Relaxed structures from a DFT study of a neutral C atom on Si's site in clean Si(001)-2×1, with its top layer of Ge

They can include metastable forms and reference structures, such as a clean host or a free molecule. Learned potentials proposed many of the starting structures, and made any amorphous part.

A slab (CGe16H32Si207), relaxed in r2SCAN+rVV10 with the first 64 atoms held:
256
Lattice="15.3748 0 0 0 15.3748 0 0 0 32.5" pbc="T T F"
H 1.133 1.922 6
H 2.711 1.922 6
H 4.977 1.922 6
H 6.554 1.922 6
H 8.82 1.922 6
H 10.398 1.922 6
H 12.664 1.922 6
H 14.242 1.922 6
H 1.133 5.766 6
H 2.711 5.766 6
H 4.977 5.766 6
H 6.554 5.766 6
H 8.82 5.766 6
H 10.398 5.766 6
H 12.664 5.766 6
H 14.242 5.766 6
H 1.133 9.609 6
H 2.711 9.609 6
H 4.977 9.609 6
H 6.554 9.609 6
H 8.82 9.609 6
H 10.398 9.609 6
H 12.664 9.609 6
H 14.242 9.609 6
H 1.133 13.453 6
H 2.711 13.453 6
H 4.977 13.453 6
H 6.554 13.453 6
H 8.82 13.453 6
H 10.398 13.453 6
H 12.664 13.453 6
H 14.242 13.453 6
Si 0 1.922 6.968
Si 3.844 1.922 6.968
Si 7.687 1.922 6.968
Si 11.531 1.922 6.968
Si 0 5.766 6.968
Si 3.844 5.766 6.968
Si 7.687 5.766 6.968
Si 11.531 5.766 6.968
Si 0 9.609 6.968
Si 3.844 9.609 6.968
Si 7.687 9.609 6.968
Si 11.531 9.609 6.968
Si 0 13.453 6.968
Si 3.844 13.453 6.968
Si 7.687 13.453 6.968
Si 11.531 13.453 6.968
Si 0 0 8.327
Si 3.844 0 8.327
Si 7.687 0 8.327
Si 11.531 0 8.327
Si 0 3.844 8.327
Si 3.844 3.844 8.327
Si 7.687 3.844 8.327
Si 11.531 3.844 8.327
Si 0 7.687 8.327
Si 3.844 7.687 8.327
Si 7.687 7.687 8.327
Si 11.531 7.687 8.327
Si 0 11.531 8.327
Si 3.844 11.531 8.327
Si 7.687 11.531 8.327
Si 11.531 11.531 8.327
Si 1.921 -0.001 9.682
Si 5.766 0 9.687
Si 9.61 0 9.681
Si 13.454 0 9.687
Si 1.921 3.843 9.682
Si 5.765 3.843 9.687
Si 9.609 3.844 9.681
Si 13.453 3.844 9.687
Si 1.921 7.687 9.682
Si 5.766 7.687 9.687
Si 9.61 7.687 9.681
Si 13.453 7.687 9.687
Si 1.92 11.531 9.682
Si 5.765 11.532 9.687
Si 9.61 11.532 9.682
Si 13.454 11.532 9.687
Si 1.919 1.921 11.038
Si 5.765 1.921 11.048
Si 9.61 1.921 11.037
Si 13.453 1.922 11.046
Si 1.92 5.765 11.038
Si 5.765 5.766 11.048
Si 9.61 5.766 11.037
Si 13.454 5.766 11.048
Si 1.92 9.609 11.038
Si 5.765 9.61 11.047
Si 9.611 9.609 11.037
Si 13.454 9.609 11.046
Si 1.918 13.453 11.039
Si 5.765 13.453 11.048
Si 9.612 13.453 11.039
Si 13.457 13.454 11.049
Si 0.004 1.921 12.403
Si 3.835 1.921 12.4
Si 7.694 1.921 12.4
Si 11.527 1.922 12.4
Si 0.006 5.766 12.404
Si 3.836 5.765 12.4
Si 7.694 5.765 12.4
Si 11.527 5.765 12.401
Si 0.004 9.608 12.403
Si 3.836 9.61 12.4
Si 7.694 9.61 12.399
Si 11.527 9.609 12.4
Si 0.005 13.454 12.411
Si 3.834 13.453 12.398
Si 7.695 13.454 12.401
Si 11.53 13.453 12.401
Si 0.002 0.005 13.771
Si 7.695 0 13.761
Si 11.523 0.001 13.76
Si 0.012 3.842 13.762
Si 3.835 3.843 13.758
Si 7.702 3.843 13.757
Si 11.528 3.843 13.759
Si 0.005 7.688 13.764
Si 3.828 7.688 13.758
Si 7.695 7.688 13.758
Si 11.521 7.688 13.759
Si 0.01 11.527 13.766
Si 3.834 11.533 13.758
Si 7.702 11.531 13.758
Si 11.531 11.531 13.759
Si 3.824 15.373 13.757
Si 1.917 0.009 15.147
Si 13.444 0.002 15.114
Si 1.925 3.845 15.14
Si 5.77 3.842 15.093
Si 9.616 3.842 15.134
Si 13.458 3.841 15.103
Si 1.918 7.69 15.141
Si 5.76 7.688 15.093
Si 9.608 7.688 15.135
Si 13.448 7.686 15.105
Si 1.925 11.53 15.142
Si 5.768 11.533 15.091
Si 9.62 11.532 15.133
Si 13.456 11.524 15.111
Si 5.755 15.373 15.091
Si 9.611 15.372 15.135
Si 5.759 1.918 16.44
Si 5.767 5.765 16.44
Si 5.763 9.612 16.44
Si 5.761 13.453 16.442
Si 1.93 1.932 16.52
Si 9.617 1.919 16.5
Si 13.452 1.928 16.467
Si 1.922 5.767 16.506
Si 9.613 5.764 16.499
Si 13.454 5.762 16.454
Si 1.926 9.609 16.513
Si 9.618 9.612 16.498
Si 13.453 9.601 16.467
Si 13.444 13.448 16.46
Si 1.907 13.456 16.505
Si 9.614 13.451 16.503
Si 7.658 1.905 17.809
Si 15.351 1.927 17.849
Si 3.876 5.773 17.829
Si 7.661 5.763 17.822
Si 11.559 5.759 17.838
Si 15.348 5.765 17.841
Si 3.881 9.612 17.843
Si 7.662 9.62 17.813
Si 15.353 9.606 17.849
Si 3.862 13.465 17.82
Si 7.659 13.451 17.824
Si 15.334 13.451 17.848
Si 3.885 1.947 17.854
Si 11.554 1.926 17.854
Si 11.554 9.596 17.852
Si 11.553 13.442 17.854
Si 3.901 0.006 19.183
Si 15.34 0.001 19.205
Si 7.619 3.821 19.155
Si 3.9 3.88 19.219
Si 11.547 3.852 19.219
Si 15.324 3.851 19.209
Si 3.928 7.683 19.199
Si 7.671 7.7 19.16
Si 11.597 7.668 19.209
Si 15.367 7.68 19.207
Si 7.614 11.533 19.183
Si 11.54 11.514 19.218
Si 15.292 11.527 19.21
Si 3.853 11.55 19.18
Si 7.662 15.368 19.181
Si 11.596 15.371 19.205
Si 1.943 0.008 20.458
Si 9.547 3.807 20.455
Si 1.921 3.869 20.473
Si 9.617 7.626 20.456
Si 1.973 7.685 20.471
Si 1.889 11.544 20.458
Si 9.558 11.494 20.477
Si 9.627 15.34 20.458
Si 5.786 0.005 20.617
Si 13.434 3.84 20.648
Si 5.827 7.689 20.63
Si 13.489 7.685 20.643
Si 5.724 11.567 20.615
Si 13.472 0.001 20.664
Si 5.796 3.893 20.658
Si 13.411 11.514 20.672
Si 1.929 1.934 21.791
Si 9.601 1.884 21.799
Si 9.412 5.703 21.818
Si 2.035 5.778 21.838
Si 9.571 9.547 21.804
Si 1.91 9.62 21.792
Si 9.593 13.422 21.805
Si 1.913 13.464 21.804
Si 5.756 1.931 21.984
Si 13.467 5.765 22.022
Si 5.727 9.64 21.971
Si 5.759 13.476 22.027
Si 13.453 1.929 22.058
Si 6.1 5.812 22.073
Si 13.429 9.582 22.067
Si 13.44 13.447 22.053
C 7.841 5.854 22.94
Si 11.397 5.853 23.216
Si 3.779 1.813 23.274
Si 11.438 1.786 23.317
Si 0.097 2.059 23.302
Si 7.72 2.184 23.253
Si 0.123 5.638 23.306
Si 3.981 5.912 23.314
Si 11.399 9.424 23.316
Si 3.762 9.508 23.277
Si 0.079 9.722 23.308
Si 7.676 9.735 23.272
Si 0.071 13.323 23.314
Si 7.758 13.403 23.298
Si 3.763 13.605 23.297
Si 11.431 13.56 23.312
Ge 8.452 7.543 23.837
Ge 0.945 0.001 24.111
Ge 8.596 0.141 24.128
Ge 3.005 3.893 24.096
Ge 10.533 3.856 24.063
Ge 0.982 7.68 24.114
Ge 10.567 11.498 24.106
Ge 2.908 11.552 24.108
Ge 8.043 4.329 24.494
Ge 10.787 7.569 24.846
Ge 3.329 0.028 24.904
Ge 0.612 3.851 24.908
Ge 3.378 7.708 24.891
Ge 0.53 11.524 24.914
Ge 8.186 11.537 24.888
Ge 10.978 15.372 24.914

A slab (CGe16H32Si207), relaxed in r2SCAN+rVV10 with the first 64 atoms held:
256
Lattice="15.3748 0 0 0 15.3748 0 0 0 32.5" pbc="T T F"
H 1.133 1.922 6
H 2.711 1.922 6
H 4.977 1.922 6
H 6.554 1.922 6
H 8.82 1.922 6
H 10.398 1.922 6
H 12.664 1.922 6
H 14.242 1.922 6
H 1.133 5.766 6
H 2.711 5.766 6
H 4.977 5.766 6
H 6.554 5.766 6
H 8.82 5.766 6
H 10.398 5.766 6
H 12.664 5.766 6
H 14.242 5.766 6
H 1.133 9.609 6
H 2.711 9.609 6
H 4.977 9.609 6
H 6.554 9.609 6
H 8.82 9.609 6
H 10.398 9.609 6
H 12.664 9.609 6
H 14.242 9.609 6
H 1.133 13.453 6
H 2.711 13.453 6
H 4.977 13.453 6
H 6.554 13.453 6
H 8.82 13.453 6
H 10.398 13.453 6
H 12.664 13.453 6
H 14.242 13.453 6
Si 0 1.922 6.968
Si 3.844 1.922 6.968
Si 7.687 1.922 6.968
Si 11.531 1.922 6.968
Si 0 5.766 6.968
Si 3.844 5.766 6.968
Si 7.687 5.766 6.968
Si 11.531 5.766 6.968
Si 0 9.609 6.968
Si 3.844 9.609 6.968
Si 7.687 9.609 6.968
Si 11.531 9.609 6.968
Si 0 13.453 6.968
Si 3.844 13.453 6.968
Si 7.687 13.453 6.968
Si 11.531 13.453 6.968
Si 0 0 8.327
Si 3.844 0 8.327
Si 7.687 0 8.327
Si 11.531 0 8.327
Si 0 3.844 8.327
Si 3.844 3.844 8.327
Si 7.687 3.844 8.327
Si 11.531 3.844 8.327
Si 0 7.687 8.327
Si 3.844 7.687 8.327
Si 7.687 7.687 8.327
Si 11.531 7.687 8.327
Si 0 11.531 8.327
Si 3.844 11.531 8.327
Si 7.687 11.531 8.327
Si 11.531 11.531 8.327
Si 1.92 0 9.682
Si 5.765 0 9.687
Si 9.61 -0.001 9.682
Si 13.454 -0.001 9.687
Si 1.921 3.844 9.682
Si 5.766 3.844 9.687
Si 9.61 3.844 9.681
Si 13.453 3.844 9.686
Si 1.921 7.688 9.682
Si 5.765 7.688 9.687
Si 9.609 7.688 9.681
Si 13.453 7.687 9.687
Si 1.921 11.532 9.682
Si 5.766 11.531 9.687
Si 9.61 11.531 9.681
Si 13.454 11.531 9.687
Si 1.92 1.922 11.037
Si 5.765 1.921 11.048
Si 9.611 1.922 11.037
Si 13.454 1.922 11.046
Si 1.92 5.766 11.038
Si 5.765 5.766 11.047
Si 9.611 5.766 11.037
Si 13.454 5.765 11.047
Si 1.919 9.61 11.038
Si 5.765 9.61 11.048
Si 9.61 9.61 11.037
Si 13.453 9.609 11.047
Si 1.918 13.453 11.039
Si 5.765 13.453 11.048
Si 9.612 13.453 11.039
Si 13.457 13.452 11.049
Si 0.004 1.922 12.403
Si 3.836 1.922 12.4
Si 7.695 1.921 12.399
Si 11.527 1.922 12.4
Si 0.005 5.765 12.404
Si 3.836 5.766 12.4
Si 7.694 5.765 12.4
Si 11.527 5.766 12.4
Si 0.004 9.61 12.403
Si 3.835 9.611 12.4
Si 7.694 9.61 12.4
Si 11.527 9.61 12.4
Si 0.005 13.451 12.411
Si 3.834 13.454 12.398
Si 7.695 13.452 12.4
Si 11.53 13.453 12.401
Si 0.01 0.003 13.766
Si 3.833 -0.001 13.758
Si 7.703 -0.001 13.758
Si 11.531 0.001 13.759
Si 0.005 3.843 13.764
Si 3.828 3.844 13.758
Si 7.695 3.842 13.758
Si 11.522 3.844 13.759
Si 0.012 7.688 13.762
Si 3.835 7.689 13.758
Si 7.702 7.688 13.757
Si 11.529 7.688 13.759
Si 0.002 11.526 13.771
Si 3.824 11.534 13.758
Si 7.695 11.53 13.76
Si 11.523 11.532 13.759
Si 1.924 0.001 15.142
Si 9.62 -0.001 15.133
Si 13.456 0.007 15.111
Si 1.918 3.841 15.141
Si 5.76 3.843 15.093
Si 9.609 3.844 15.135
Si 13.448 3.846 15.105
Si 1.925 7.686 15.14
Si 5.77 7.689 15.093
Si 9.616 7.689 15.134
Si 13.458 7.69 15.103
Si 1.917 11.522 15.147
Si 5.755 11.534 15.091
Si 9.611 11.534 15.135
Si 13.444 11.529 15.115
Si 5.768 15.373 15.091
Si 5.763 1.919 16.439
Si 5.767 5.766 16.44
Si 5.759 9.613 16.439
Si 5.762 13.453 16.443
Si 1.926 1.922 16.513
Si 9.618 1.919 16.498
Si 13.453 1.931 16.466
Si 1.922 5.764 16.506
Si 9.613 5.767 16.499
Si 13.454 5.769 16.455
Si 1.929 9.599 16.52
Si 9.617 9.612 16.5
Si 13.452 9.603 16.467
Si 1.907 13.45 16.504
Si 9.614 13.455 16.503
Si 13.444 13.458 16.461
Si 3.882 1.919 17.842
Si 7.662 1.911 17.812
Si 15.353 1.926 17.849
Si 3.876 5.757 17.829
Si 7.661 5.768 17.822
Si 11.559 5.772 17.839
Si 15.348 5.767 17.841
Si 7.657 9.626 17.808
Si 15.351 9.605 17.849
Si 3.861 13.44 17.819
Si 7.66 13.456 17.824
Si 15.334 13.456 17.848
Si 11.555 1.934 17.852
Si 3.885 9.584 17.854
Si 11.554 9.604 17.854
Si 11.553 13.463 17.854
Si 7.614 -0.001 19.183
Si 11.54 0.017 19.218
Si 15.292 0.004 19.211
Si 3.929 3.848 19.198
Si 7.671 3.831 19.16
Si 11.597 3.863 19.209
Si 15.368 3.851 19.207
Si 3.899 7.651 19.219
Si 7.619 7.71 19.154
Si 11.547 7.679 19.22
Si 15.323 7.681 19.209
Si 3.901 11.525 19.183
Si 7.662 11.537 19.181
Si 11.596 11.534 19.205
Si 15.34 11.53 19.205
Si 3.853 15.355 19.179
Si 9.558 0.038 20.477
Si 1.973 3.847 20.471
Si 9.617 3.905 20.456
Si 1.921 7.664 20.473
Si 9.546 7.724 20.456
Si 1.942 11.524 20.458
Si 9.627 11.565 20.458
Si 1.89 15.363 20.458
Si 5.827 3.842 20.629
Si 13.489 3.847 20.643
Si 13.434 7.69 20.648
Si 5.786 11.527 20.616
Si 5.725 15.338 20.614
Si 13.411 0.016 20.672
Si 5.796 7.638 20.658
Si 13.472 11.53 20.664
Si 1.911 1.912 21.792
Si 9.572 1.984 21.807
Si 2.035 5.755 21.838
Si 9.411 5.827 21.817
Si 1.929 9.599 21.791
Si 9.6 9.647 21.801
Si 1.914 13.443 21.803
Si 9.594 13.483 21.803
Si 5.727 1.89 21.971
Si 13.467 5.766 22.022
Si 5.756 9.6 21.982
Si 5.76 13.43 22.026
Si 13.429 1.949 22.067
Si 6.101 5.719 22.072
Si 13.453 9.601 22.059
Si 13.44 13.458 22.053
C 7.841 5.675 22.939
Si 11.396 5.681 23.215
Si 0.079 1.807 23.308
Si 7.675 1.794 23.273
Si 3.762 2.023 23.277
Si 11.401 2.11 23.319
Si 3.982 5.618 23.313
Si 0.124 5.891 23.307
Si 7.718 9.345 23.254
Si 0.098 9.47 23.304
Si 3.779 9.718 23.272
Si 11.438 9.748 23.319
Si 3.764 13.3 23.297
Si 11.43 13.348 23.311
Si 7.759 13.5 23.296
Si 0.072 13.58 23.313
Ge 8.452 3.986 23.837
Ge 10.568 0.037 24.105
Ge 0.984 3.848 24.114
Ge 3.008 7.637 24.093
Ge 10.529 7.678 24.061
Ge 8.596 11.387 24.127
Ge 0.946 11.527 24.111
Ge 2.908 15.352 24.108
Ge 8.041 7.199 24.494
Ge 10.787 3.966 24.847
Ge 0.529 0.005 24.913
Ge 3.379 3.822 24.891
Ge 0.617 7.677 24.908
Ge 3.33 11.502 24.903
Ge 10.977 11.537 24.915
Ge 8.187 15.366 24.887

A slab (CGe16H32Si207), relaxed in r2SCAN+rVV10 with the first 64 atoms held:
256
Lattice="15.3748 0 0 0 15.3748 0 0 0 32.5" pbc="T T F"
H 1.133 1.922 6
H 2.711 1.922 6
H 4.977 1.922 6
H 6.554 1.922 6
H 8.82 1.922 6
H 10.398 1.922 6
H 12.664 1.922 6
H 14.242 1.922 6
H 1.133 5.766 6
H 2.711 5.766 6
H 4.977 5.766 6
H 6.554 5.766 6
H 8.82 5.766 6
H 10.398 5.766 6
H 12.664 5.766 6
H 14.242 5.766 6
H 1.133 9.609 6
H 2.711 9.609 6
H 4.977 9.609 6
H 6.554 9.609 6
H 8.82 9.609 6
H 10.398 9.609 6
H 12.664 9.609 6
H 14.242 9.609 6
H 1.133 13.453 6
H 2.711 13.453 6
H 4.977 13.453 6
H 6.554 13.453 6
H 8.82 13.453 6
H 10.398 13.453 6
H 12.664 13.453 6
H 14.242 13.453 6
Si 0 1.922 6.968
Si 3.844 1.922 6.968
Si 7.687 1.922 6.968
Si 11.531 1.922 6.968
Si 0 5.766 6.968
Si 3.844 5.766 6.968
Si 7.687 5.766 6.968
Si 11.531 5.766 6.968
Si 0 9.609 6.968
Si 3.844 9.609 6.968
Si 7.687 9.609 6.968
Si 11.531 9.609 6.968
Si 0 13.453 6.968
Si 3.844 13.453 6.968
Si 7.687 13.453 6.968
Si 11.531 13.453 6.968
Si 0 0 8.327
Si 3.844 0 8.327
Si 7.687 0 8.327
Si 11.531 0 8.327
Si 0 3.844 8.327
Si 3.844 3.844 8.327
Si 7.687 3.844 8.327
Si 11.531 3.844 8.327
Si 0 7.687 8.327
Si 3.844 7.687 8.327
Si 7.687 7.687 8.327
Si 11.531 7.687 8.327
Si 0 11.531 8.327
Si 3.844 11.531 8.327
Si 7.687 11.531 8.327
Si 11.531 11.531 8.327
Si 1.922 -0.001 9.681
Si 5.766 -0.001 9.688
Si 9.61 -0.001 9.681
Si 1.921 3.843 9.681
Si 5.765 3.843 9.687
Si 9.609 3.843 9.681
Si 13.453 3.843 9.687
Si 1.922 7.688 9.681
Si 5.766 7.688 9.687
Si 9.61 7.688 9.681
Si 13.453 7.688 9.687
Si 1.922 11.532 9.681
Si 5.765 11.532 9.688
Si 9.609 11.532 9.681
Si 13.453 11.534 9.689
Si 13.453 15.371 9.689
Si 1.921 1.921 11.036
Si 5.765 1.921 11.048
Si 9.609 1.921 11.036
Si 13.453 1.92 11.046
Si 1.921 5.765 11.035
Si 5.766 5.766 11.047
Si 9.61 5.766 11.035
Si 13.453 5.766 11.047
Si 1.922 9.61 11.036
Si 5.766 9.61 11.048
Si 9.61 9.61 11.036
Si 13.453 9.611 11.046
Si 1.922 13.453 11.038
Si 9.609 13.453 11.038
Si 5.766 13.453 11.051
Si 13.453 13.453 11.059
Si 0.005 1.919 12.399
Si 3.836 1.921 12.4
Si 7.695 1.92 12.4
Si 11.525 1.92 12.398
Si 0.007 5.766 12.4
Si 3.836 5.766 12.399
Si 7.695 5.766 12.399
Si 11.524 5.766 12.4
Si 0.006 9.611 12.399
Si 3.836 9.611 12.4
Si 7.695 9.61 12.4
Si 11.526 9.612 12.399
Si 0.013 13.453 12.41
Si 3.836 13.453 12.404
Si 7.696 13.453 12.404
Si 11.518 13.452 12.41
Si 0.011 0.004 13.768
Si 3.827 0.001 13.762
Si 7.696 0.001 13.763
Si 11.512 0.004 13.765
Si 0.013 3.841 13.755
Si 3.836 3.843 13.757
Si 7.702 3.843 13.756
Si 11.526 3.841 13.756
Si 0.005 7.69 13.756
Si 3.829 7.688 13.756
Si 7.695 7.688 13.757
Si 11.518 7.69 13.755
Si 0.019 11.527 13.765
Si 3.835 11.53 13.763
Si 7.704 11.53 13.762
Si 11.52 11.527 13.768
Si 5.76 0.001 15.096
Si 1.923 3.841 15.135
Si 5.77 3.844 15.091
Si 9.616 3.841 15.135
Si 13.458 3.841 15.093
Si 1.915 7.69 15.135
Si 5.761 7.687 15.091
Si 9.608 7.69 15.135
Si 13.448 7.69 15.093
Si 5.771 11.53 15.096
Si 13.459 11.534 15.097
Si 13.447 15.372 15.097
Si 1.923 0.01 15.154
Si 9.601 0.008 15.153
Si 1.93 11.523 15.153
Si 9.608 11.521 15.154
Si 5.764 1.924 16.444
Si 13.452 1.918 16.442
Si 5.765 5.766 16.438
Si 13.453 5.766 16.438
Si 5.767 9.607 16.444
Si 13.454 9.613 16.442
Si 5.766 13.453 16.442
Si 1.934 1.937 16.527
Si 9.598 1.935 16.525
Si 1.912 5.766 16.493
Si 9.619 5.765 16.493
Si 1.933 9.596 16.525
Si 9.597 9.593 16.527
Si 1.914 13.454 16.51
Si 9.617 13.452 16.51
Si 13.453 13.453 16.454
Si 11.565 1.92 17.835
Si 15.34 1.919 17.833
Si 3.863 5.768 17.811
Si 7.668 5.763 17.811
Si 11.566 5.766 17.829
Si 15.339 5.765 17.829
Si 11.566 9.612 17.834
Si 15.341 9.611 17.835
Si 3.87 13.455 17.824
Si 7.661 13.45 17.824
Si 11.567 13.451 17.85
Si 15.339 13.455 17.85
Si 3.898 1.948 17.861
Si 7.633 1.942 17.856
Si 3.898 9.589 17.856
Si 7.633 9.583 17.861
Si 3.91 0.003 19.18
Si 11.608 0.004 19.204
Si 15.344 0.007 19.209
Si 11.567 3.843 19.186
Si 15.295 3.84 19.184
Si 3.902 3.892 19.22
Si 7.585 3.883 19.212
Si 3.946 7.649 19.212
Si 7.628 7.639 19.22
Si 11.611 7.691 19.184
Si 15.339 7.688 19.186
Si 3.866 11.533 19.179
Si 7.621 11.528 19.18
Si 11.562 11.524 19.208
Si 15.298 11.527 19.204
Si 7.665 15.372 19.179
Si 1.895 3.841 20.418
Si 9.579 3.831 20.415
Si 1.952 7.7 20.415
Si 9.636 7.69 20.418
Si 1.897 11.539 20.449
Si 9.634 15.367 20.449
Si 1.953 0.01 20.456
Si 9.579 11.522 20.456
Si 5.792 0.028 20.609
Si 5.739 11.503 20.609
Si 13.479 0.015 20.674
Si 13.426 3.846 20.651
Si 5.741 4.095 20.742
Si 5.789 7.436 20.742
Si 13.479 7.685 20.651
Si 13.427 11.516 20.674
Si 2.005 5.77 21.72
Si 9.526 5.761 21.72
Si 1.943 1.939 21.791
Si 9.603 1.921 21.777
Si 1.928 9.61 21.777
Si 9.588 9.592 21.791
Si 9.608 13.447 21.794
Si 1.923 13.459 21.794
C 5.765 5.765 21.854
Si 5.763 1.997 21.966
Si 13.453 5.765 22.041
Si 5.767 9.534 21.966
Si 5.766 13.453 22.011
Si 13.456 1.948 22.076
Si 13.449 9.583 22.076
Si 13.453 13.453 22.051
Si 7.442 5.679 22.945
Si 4.088 5.852 22.945
Si 7.73 2.054 23.245
Si 3.801 9.477 23.245
Si 3.818 1.76 23.264
Si 11.419 1.808 23.318
Si 0.12 2.091 23.315
Si 0.158 5.658 23.252
Si 11.373 5.873 23.252
Si 11.411 9.44 23.314
Si 0.112 9.722 23.319
Si 7.713 9.771 23.264
Si 0.087 13.337 23.307
Si 7.759 13.343 23.285
Si 3.772 13.562 23.285
Si 11.444 13.569 23.307
Ge 3.131 3.899 23.941
Ge 8.399 7.631 23.941
Ge 0.956 0.02 24.104
Ge 8.6 0.027 24.109
Ge 10.454 3.861 24.055
Ge 1.077 7.67 24.056
Ge 2.93 11.504 24.109
Ge 10.574 11.511 24.104
Ge 7.985 3.973 24.708
Ge 3.546 7.557 24.707
Ge 10.978 -0.001 24.908
Ge 0.755 3.912 24.868
Ge 10.776 7.619 24.868
Ge 0.553 11.532 24.908
Ge 8.188 11.539 24.892
Ge 3.342 15.366 24.892
